Relaxed surfaces of PdMn2 (Fd-3m)

Miller indices refer to the conventional cell with roughly a = 7.1 Å. A slab's termination, or an adsorbate's site, needn't be the most stable one. Unless it was free, the lattice is the bulk crystal's, which may come from another functional.

A (100) slab (16 Mn and 8 Pd atoms), relaxed in r2SCAN:
24
Lattice="4.9417 0 0 0 4.9417 0 0 0 28.7497" pbc="T T F"
Mn 2.088 4.163 7.702
Mn 4.392 2.612 7.756
Pd 1.765 1.689 8.171
Mn 4.609 0.135 9.217
Mn 3.237 2.546 10.109
Pd 2.15 4.927 10.269
Mn 0.688 2.523 10.766
Pd 4.831 0.066 11.942
Mn 2.405 1.309 12.495
Mn 2.6 3.656 12.49
Pd 0.044 2.52 13.583
Mn 1.198 0.066 14.317
Mn 3.668 4.895 14.407
Pd 2.515 2.442 15.142
Mn 0.128 1.305 16.232
Mn 4.877 3.652 16.228
Pd 2.361 4.897 16.784
Mn 3.166 2.44 17.961
Pd 4.625 0.035 18.453
Mn 0.773 2.415 18.61
Mn 2.143 4.825 19.507
Pd 4.243 3.271 20.55
Mn 4.565 0.797 21.021
Mn 1.928 2.348 20.966

A (100) slab (16 Mn and 8 Pd atoms, net moment 0.6 μB), relaxed in r2SCAN with the first 9 atoms held:
24
Lattice="4.9417 0 0 0 4.9417 0 0 0 27.8454" pbc="T T F"
Pd 3.706 0 11.662
Mn 1.15 1.235 12.566
Mn 1.321 3.706 12.566
Pd 3.706 2.471 13.471
Mn 0 0.086 14.375
Mn 2.471 4.856 14.375
Pd 1.235 2.471 15.279
Mn 3.792 1.235 16.184
Mn 3.621 3.706 16.184
Mn 3.89 0.438 6.63
Mn 1.252 4.121 7.648
Mn 3.641 2.86 7.959
Pd 1.113 1.645 8.085
Mn 3.661 0.314 9.122
Pd 1.198 4.908 10.254
Mn 2.44 2.564 10.382
Mn 4.857 2.464 10.528
Pd 1.224 4.928 16.846
Mn 1.757 2.394 17.831
Pd 4.364 3.502 18.574
Mn 4.598 1.005 19.069
Mn 2.071 4.739 19.475
Pd 2.539 2.26 20.284
Mn 0.15 3.163 20.972

A (111) slab (24 Mn and 12 Pd atoms), relaxed in r2SCAN with the first 12 atoms held:
36
Lattice="4.9417 0 0 0 8.7615 0 0 0 25.0625" pbc="T T F"
Pd 0 1.843 11.221
Pd 2.471 6.224 11.221
Mn 2.385 0.4 11.731
Mn 4.856 4.78 11.731
Pd 2.471 3.337 12.241
Pd 0 7.718 12.241
Mn 1.235 1.245 13.7
Mn 3.706 5.626 13.7
Mn 3.706 1.148 13.842
Mn 0.086 3.387 13.771
Mn 1.235 5.529 13.842
Mn 2.557 7.768 13.771
Mn 2.431 3.341 7.331
Mn 4.902 7.722 7.331
Pd 2.341 0.526 7.532
Pd 4.811 4.907 7.532
Pd 0.017 2.066 8.234
Pd 2.488 6.447 8.234
Mn 3.868 0.037 9.532
Mn 1.397 4.417 9.532
Mn 2.236 1.961 9.723
Mn 3.798 3.846 9.732
Mn 4.707 6.341 9.723
Mn 1.327 8.226 9.732
Pd 2.477 3.361 15.141
Pd 0.007 7.741 15.141
Mn 4.926 2.138 15.966
Mn 2.455 6.519 15.966
Pd 2.402 0.388 16.116
Pd 4.873 4.769 16.116
Mn 4.789 0.349 17.652
Mn 2.318 4.73 17.652
Mn 2.333 2.166 17.879
Mn 4.804 6.547 17.879
Mn 4.784 3.291 18.392
Mn 2.313 7.672 18.392

A (311) slab (40 Mn and 20 Pd atoms), relaxed in r2SCAN with the first 24 atoms held:
60
Lattice="8.7615 0 0 -3.187 9.5408 0 0 0 24.1287" pbc="T T F"
Pd 5.227 2.705 10.12
Pd 3.634 7.475 10.12
Mn 3.035 4.714 10.347
Mn 1.442 9.485 10.347
Mn -1.442 4.593 10.42
Mn -3.035 9.363 10.42
Mn -0.597 2.313 10.457
Mn -2.19 7.083 10.457
Pd 2.34 1.832 10.648
Pd 0.747 6.603 10.648
Mn 6.771 0.479 11.367
Mn 5.177 5.249 11.367
Pd 0.847 3.985 12.233
Pd -0.747 8.755 12.233
Mn 4.532 1.102 12.534
Mn 0.248 1.224 12.461
Mn 2.939 5.873 12.534
Mn -1.345 5.994 12.461
Mn 3.784 3.593 12.571
Mn 2.19 8.363 12.571
Pd 6.721 3.112 12.762
Pd 5.128 7.882 12.762
Mn 2.39 1.758 13.481
Mn 0.797 6.529 13.481
Mn 5.383 1.431 6.715
Mn 3.789 6.201 6.715
Mn 3.656 3.674 7.897
Mn 2.062 8.444 7.897
Mn 6.856 3.399 8.075
Mn 5.262 8.17 8.075
Pd 0.859 1.098 8.363
Mn 3.523 1.223 8.411
Pd -0.735 5.868 8.363
Mn 1.929 5.993 8.411
Pd 6.848 0.726 8.738
Pd 5.255 5.497 8.738
Mn 0.907 3.674 8.88
Mn -0.687 8.444 8.88
Pd 6.905 0.618 14.103
Pd 5.312 5.388 14.103
Mn -0.655 4.196 14.488
Mn -2.249 8.966 14.488
Pd 2.038 4.086 14.66
Pd 0.445 8.856 14.66
Mn 5.06 2.77 14.81
Mn 3.466 7.54 14.81
Mn 0.536 1.827 15.383
Mn -1.058 6.598 15.383
Pd 3.055 1.813 16.154
Pd 1.462 6.583 16.154
Mn 5.276 0.113 16.359
Mn 7.074 2.101 16.444
Mn 3.682 4.884 16.359
Mn 5.48 6.871 16.444
Pd 6.455 4.515 16.559
Pd 4.861 9.286 16.559
Mn 0.448 4.251 16.864
Mn -1.146 9.022 16.864
Mn 4.843 2.772 17.727
Mn 3.249 7.542 17.727
